Relaxed point defects in ZnMg4O5 (C2/m)

Each is one defect in a periodic cell, named by the atoms that it adds and removes. Nearby atoms may have rearranged, and its site needn't be the most stable one. Unless it was free, the lattice is the bulk crystal's, which may come from another functional.

Zr in place of one Mg atom (Mg39O50Zn10Zr), loosely relaxed in r2SCAN:
100
Lattice="-9.8899 0 0.0024 1.3465 7.4607 6.3545 -1.3465 7.4607 -6.3545" pbc="T T T"
O -7.681 7.468 -5.71
Mg -4.067 7.467 -5.105
O -5.384 5.977 -4.435
O -10.318 7.467 -4.449
O -5.383 8.957 -4.434
Mg -1.807 5.953 -3.906
Mg -1.806 8.979 -3.906
Mg -6.725 7.467 -3.837
O -3.164 4.469 -3.198
O -8.07 5.966 -3.201
O -3.103 7.466 -3.201
O -8.068 8.969 -3.202
O -3.16 10.461 -3.196
Mg -9.43 4.471 -2.554
Mg -4.455 5.968 -2.554
Mg -4.453 8.963 -2.553
Mg -9.429 10.462 -2.554
Mg -4.498 3.001 -2.509
Mg -9.319 7.469 -2.534
Mg -4.497 11.932 -2.508
O -0.962 5.888 -2.089
O -0.958 9.037 -2.084
O -5.73 7.466 -1.951
O -0.908 2.979 -1.945
O -5.833 4.479 -1.931
O -5.832 10.454 -1.931
O -0.907 11.953 -1.943
Mg -7.192 2.991 -1.276
Mg -2.225 4.42 -1.288
Mg -7.089 5.953 -1.299
Mg -7.086 8.982 -1.298
Mg -2.225 10.511 -1.287
Mg -7.191 11.944 -1.275
Zr -2.03 7.463 -1.119
O -8.517 1.505 -0.66
O -8.504 4.512 -0.671
O -3.53 5.937 -0.653
O -8.158 7.47 -0.729
O -3.529 8.994 -0.653
O -8.502 10.423 -0.672
O -8.516 13.431 -0.66
O -3.573 2.991 -0.641
O -3.573 11.942 -0.641
Zn -4.959 1.494 -0.002
Zn -0.009 3.044 -0.017
Zn -4.962 4.448 0.016
Zn -9.738 6.155 -0.013
Zn -4.971 7.465 0.038
Zn -9.739 8.784 -0.018
Zn -4.962 10.486 0.015
Zn -0.007 11.892 -0.019
Zn -4.959 13.441 -0.002
O -1.398 1.496 0.628
O -6.345 2.986 0.646
O -1.409 4.483 0.642
O -1.406 10.448 0.639
O -6.345 11.948 0.645
O -1.399 13.436 0.629
O -6.296 5.938 0.665
O -6.295 8.995 0.666
O -1.781 7.469 0.944
Mg -7.664 1.498 1.259
Mg -2.719 2.986 1.269
Mg -7.668 4.485 1.263
Mg -7.613 7.468 1.268
Mg -7.667 10.448 1.262
Mg -2.72 11.946 1.268
Mg -7.664 13.436 1.26
Mg -2.799 5.9 1.373
Mg -2.8 9.033 1.371
O -8.986 3.008 1.893
O -8.988 5.985 1.928
O -8.989 8.948 1.926
O -4.072 10.474 1.949
O -8.986 11.924 1.89
O -4.072 4.46 1.951
O -4.176 7.466 1.984
Mg -5.409 2.988 2.523
Mg -0.472 4.494 2.5
Mg -0.518 7.467 2.531
Mg -0.473 10.439 2.499
Mg -5.41 11.946 2.523
Mg -5.444 5.968 2.561
Mg -5.443 8.965 2.56
O -6.758 4.478 3.179
O -1.829 5.945 3.224
O -6.781 7.468 3.19
O -1.83 8.989 3.224
O -6.758 10.456 3.179
Mg -8.108 5.981 3.824
Mg -3.168 7.467 3.831
Mg -8.108 8.953 3.824
O -4.521 5.968 4.438
O 0.418 7.466 4.416
O -4.521 8.967 4.438
Mg -0.897 5.979 5.077
Mg -5.846 7.468 5.081
Mg -0.898 8.953 5.077
O -2.229 7.467 5.703
Zn -8.543 7.467 6.332

Zr in place of one Mg atom (Mg39O50Zn10Zr, charge +1, atomic moments summing to 0.8 μB), relaxed in r2SCAN:
100
Lattice="-9.8899 0 0.0024 1.3465 7.4607 6.3545 -1.3465 7.4607 -6.3545" pbc="T T T"
O -7.69 7.468 -5.678
Mg -4.064 7.467 -5.085
O -5.391 5.97 -4.426
O -10.363 7.467 -4.423
O -5.391 8.965 -4.425
Mg -1.854 5.939 -3.859
Mg -1.854 8.996 -3.859
Mg -6.704 7.468 -3.842
O -3.158 4.472 -3.184
O -8.077 5.938 -3.151
O -3.136 7.467 -3.178
O -8.077 8.998 -3.15
O -3.158 10.463 -3.184
Mg -4.485 2.986 -2.526
Mg -9.433 4.406 -2.53
Mg -4.476 5.973 -2.533
Mg -4.476 8.961 -2.532
Mg -9.433 10.53 -2.53
Mg -4.485 11.949 -2.526
Zr -9.436 7.468 -2.44
O -0.947 5.9 -1.986
O -0.948 9.036 -1.987
O -0.904 2.975 -1.926
O -5.836 4.474 -1.923
O -5.821 7.467 -1.939
O -5.836 10.461 -1.923
O -0.904 11.96 -1.926
Mg -2.235 1.496 -1.273
Mg -7.17 2.989 -1.27
Mg -2.246 4.463 -1.274
Mg -2.247 10.472 -1.274
Mg -7.17 11.946 -1.27
Mg -7.088 5.939 -1.234
Mg -2.282 7.468 -1.242
Mg -7.088 8.996 -1.234
O -8.513 4.507 -0.65
O -8.513 10.428 -0.651
O -8.508 1.497 -0.646
O -3.556 2.992 -0.648
O -3.555 5.969 -0.648
O -8.319 7.468 -0.626
O -3.555 8.966 -0.647
O -3.556 11.942 -0.648
O -8.507 13.438 -0.647
Zn -4.942 1.502 -0.001
Zn -0.001 2.993 -0.001
Zn -4.928 4.475 0.013
Zn -4.936 7.467 0.016
Zn -4.93 10.46 0.014
Zn -0.001 11.943 -0.001
Zn -4.942 13.433 -0.002
Zn -0.02 5.964 0.067
Zn -0.02 8.971 0.065
O -1.393 1.501 0.646
O -1.387 4.488 0.649
O -1.388 10.447 0.649
O -1.394 13.433 0.646
O -6.333 2.993 0.659
O -6.304 5.961 0.674
O -1.397 7.468 0.669
O -6.304 8.974 0.674
O -6.334 11.942 0.659
Mg -7.657 1.518 1.243
Mg -7.657 13.417 1.243
Mg -2.722 2.997 1.274
Mg -7.655 4.487 1.277
Mg -2.725 5.972 1.289
Mg -7.624 7.468 1.299
Mg -2.725 8.963 1.289
Mg -7.656 10.448 1.277
Mg -2.722 11.938 1.273
O -8.984 2.996 1.924
O -4.041 4.484 1.936
O -8.984 5.983 1.93
O -4.042 7.468 1.938
O -8.984 8.952 1.93
O -4.041 10.452 1.936
O -8.984 11.94 1.924
Mg -5.39 3.012 2.53
Mg -0.465 4.486 2.538
Mg -5.397 5.977 2.543
Mg -0.464 7.468 2.55
Mg -5.397 8.958 2.543
Mg -0.466 10.449 2.537
Mg -5.39 11.924 2.53
O -6.742 4.493 3.185
O -1.798 5.975 3.182
O -6.743 7.468 3.184
O -1.799 8.96 3.182
O -6.742 10.442 3.185
Mg -8.083 5.987 3.829
Mg -3.138 7.468 3.831
Mg -8.083 8.948 3.829
O -4.5 5.977 4.436
O 0.444 7.467 4.427
O -4.5 8.959 4.436
Mg -0.889 5.978 5.081
Mg -5.826 7.468 5.083
O -2.214 7.467 5.708
Zn 1.325 7.466 6.327

Zr in place of one Mg atom (Mg79O100Zn20Zr, charge +2), loosely relaxed in r2SCAN:
200
Lattice="-2.6929 0 -12.7091 8.5435 -7.4607 -6.3569 -8.5435 -7.4607 6.3569" pbc="T T T"
O 4.069 -7.461 -15.885
Mg 2.695 -8.957 -15.24
Mg 2.695 -5.965 -15.24
O 1.352 -10.445 -14.636
O 1.355 -7.461 -14.635
O 1.352 -4.476 -14.636
Mg 0.024 -11.928 -13.995
Mg 0.019 -8.951 -13.985
Mg 0.019 -5.97 -13.985
Mg 0.024 -2.994 -13.994
Mg 4.875 -7.461 -13.949
O -1.315 -13.436 -13.358
O -1.306 -10.449 -13.357
O 3.643 -8.961 -13.363
O -1.305 -7.461 -13.359
O 3.643 -5.96 -13.363
O -1.306 -4.472 -13.357
O -1.315 -1.485 -13.358
Zn 2.244 -10.444 -12.712
Zn 2.225 -7.461 -12.7
Zn 2.244 -4.478 -12.712
O 0.864 -8.954 -12.054
O 5.843 -7.461 -12.092
O 0.864 -5.967 -12.054
O 0.865 -11.938 -12.048
O 0.865 -2.984 -12.048
Mg -0.458 -13.389 -11.509
Mg -0.458 -1.532 -11.508
Mg -0.467 -10.433 -11.442
Mg 4.472 -8.956 -11.427
Mg -0.47 -7.461 -11.435
Mg 4.472 -5.966 -11.427
Mg -0.467 -4.488 -11.442
O -1.786 -11.954 -10.765
O 3.158 -10.442 -10.784
O -1.791 -8.957 -10.775
O 3.16 -7.461 -10.789
O -1.791 -5.965 -10.775
O 3.158 -4.48 -10.784
O -1.786 -2.968 -10.766
Mg -3.216 -13.387 -10.215
Mg 1.819 -11.906 -10.191
Mg -3.159 -10.431 -10.181
Mg 1.793 -8.946 -10.178
Mg -3.153 -7.461 -10.178
Mg 6.733 -7.461 -10.165
Mg 1.793 -5.975 -10.178
Mg -3.159 -4.491 -10.181
Mg 1.819 -3.016 -10.191
Mg -3.216 -1.535 -10.215
O -4.492 -11.936 -9.525
O 0.457 -10.447 -9.531
O -4.491 -8.953 -9.526
O 5.401 -8.953 -9.541
O 0.454 -7.461 -9.531
O -4.491 -5.969 -9.526
O 5.401 -5.969 -9.542
O 0.457 -4.474 -9.531
O -4.492 -2.985 -9.525
Mg -0.889 -11.841 -8.881
Mg -5.835 -10.44 -8.884
Mg -0.886 -8.934 -8.882
Mg -5.828 -7.461 -8.883
Mg 4.058 -7.461 -8.883
Mg -0.886 -5.987 -8.882
Mg -5.835 -4.481 -8.884
Mg -0.888 -3.079 -8.881
O -2.249 -13.437 -8.295
O -2.253 -10.446 -8.275
O -7.195 -8.952 -8.273
O 2.699 -8.953 -8.285
O -2.247 -7.461 -8.277
O 7.639 -7.461 -8.293
O -7.195 -5.969 -8.272
O 2.699 -5.968 -8.286
O -2.252 -4.475 -8.275
O -2.25 -1.484 -8.294
Mg -3.604 -11.908 -7.618
Mg 1.378 -10.434 -7.624
Mg -3.576 -8.945 -7.626
Mg -8.516 -7.461 -7.634
Mg 1.374 -7.46 -7.627
Mg -3.576 -5.976 -7.626
Mg 1.378 -4.488 -7.624
Mg -3.604 -3.014 -7.618
O 0.031 -11.967 -7.016
O -4.907 -10.441 -7.001
O 0.042 -8.958 -7.007
O -4.908 -7.46 -6.998
O 4.988 -7.461 -7.01
O 0.042 -5.963 -7.007
O -4.908 -4.48 -7.001
O 0.031 -2.954 -7.015
Zn -6.281 -8.957 -6.368
Zn 3.596 -8.95 -6.355
Zn 8.514 -7.461 -6.406
Zn -6.281 -5.964 -6.368
Zn 3.596 -5.971 -6.355
Zn -1.344 -10.415 -6.338
Zn -1.34 -7.461 -6.347
Zn -1.344 -4.506 -6.338
Zn -1.36 -13.357 -6.246
Zn -1.36 -1.564 -6.246
O -2.739 -11.934 -5.704
O 2.211 -10.451 -5.706
O -2.734 -8.953 -5.699
O -7.695 -7.461 -5.675
O 2.213 -7.461 -5.704
O -2.734 -5.969 -5.699
O 2.211 -4.471 -5.706
O -2.739 -2.987 -5.704
Mg 0.894 -11.926 -5.066
Mg -4.06 -10.439 -5.074
Mg 0.887 -8.949 -5.076
Mg -4.044 -7.461 -5.083
Mg 5.812 -7.461 -5.088
Mg 0.887 -5.972 -5.076
Mg -4.06 -4.482 -5.074
Mg 0.894 -2.995 -5.066
O -0.436 -13.434 -4.42
O -0.445 -10.449 -4.428
O -5.393 -8.958 -4.422
O 4.504 -8.953 -4.427
O -10.318 -7.461 -4.393
O -0.444 -7.461 -4.427
O -5.393 -5.964 -4.422
O 4.503 -5.968 -4.427
O -0.446 -4.472 -4.428
O -0.436 -1.488 -4.42
Mg -6.668 -7.461 -3.864
Mg -1.809 -11.922 -3.801
Mg 3.138 -10.441 -3.824
Mg -1.802 -8.949 -3.818
Mg 3.136 -7.461 -3.825
Mg -1.802 -5.973 -3.818
Mg 3.138 -4.48 -3.824
Mg -1.809 -2.999 -3.802
O 1.801 -11.937 -3.174
O -3.145 -10.444 -3.174
O 1.801 -8.954 -3.177
O -8.102 -8.941 -3.167
O -3.147 -7.461 -3.175
O -8.102 -5.981 -3.167
O 1.801 -5.968 -3.177
O -3.146 -4.477 -3.174
O 1.801 -2.985 -3.174
Mg 0.463 -13.422 -2.527
Mg -4.481 -11.941 -2.525
Mg 0.462 -10.439 -2.528
Mg -4.468 -8.955 -2.527
Zr -9.424 -7.463 -2.494
Mg 0.462 -7.461 -2.528
Mg -4.468 -5.967 -2.527
Mg 0.462 -4.482 -2.528
Mg -4.481 -2.98 -2.525
Mg 0.463 -1.499 -2.526
O -0.902 -11.937 -1.927
O -5.846 -10.446 -1.932
O -0.901 -8.954 -1.926
O -5.859 -7.461 -1.932
O -0.901 -5.968 -1.926
O -5.846 -4.475 -1.932
O -0.902 -2.984 -1.927
Mg -2.237 -13.426 -1.277
Mg -2.227 -10.44 -1.27
Mg -2.223 -7.461 -1.271
Mg -2.227 -4.481 -1.27
Mg -2.237 -1.495 -1.277
Mg -7.091 -8.994 -1.224
Mg -7.091 -5.928 -1.224
O -3.556 -11.937 -0.651
O -8.466 -7.46 -0.654
O -3.556 -2.984 -0.651
O -3.561 -8.953 -0.648
O -3.561 -5.968 -0.648
Zn -0.009 -11.918 -0.014
Zn -4.924 -10.458 0.015
Zn -0.001 -8.948 -0.001
Zn -4.915 -7.461 0.019
Zn -0.001 -5.974 -0.001
Zn -4.924 -4.464 0.015
Zn -0.009 -3.003 -0.014
O -1.382 -13.436 0.647
O -1.382 -1.485 0.648
O -1.386 -10.45 0.657
O -6.327 -8.951 0.666
O -1.387 -7.461 0.656
O -6.327 -5.971 0.666
O -1.386 -4.472 0.657
Mg -2.727 -11.931 1.271
Mg -2.712 -8.952 1.28
Mg -7.632 -7.461 1.316
Mg -2.712 -5.97 1.28
Mg -2.727 -2.991 1.271
O -4.042 -10.446 1.935
O -4.041 -7.461 1.937
O -4.042 -4.476 1.934
Mg -5.396 -8.956 2.539
Mg -5.396 -5.966 2.539
O -6.742 -7.461 3.188
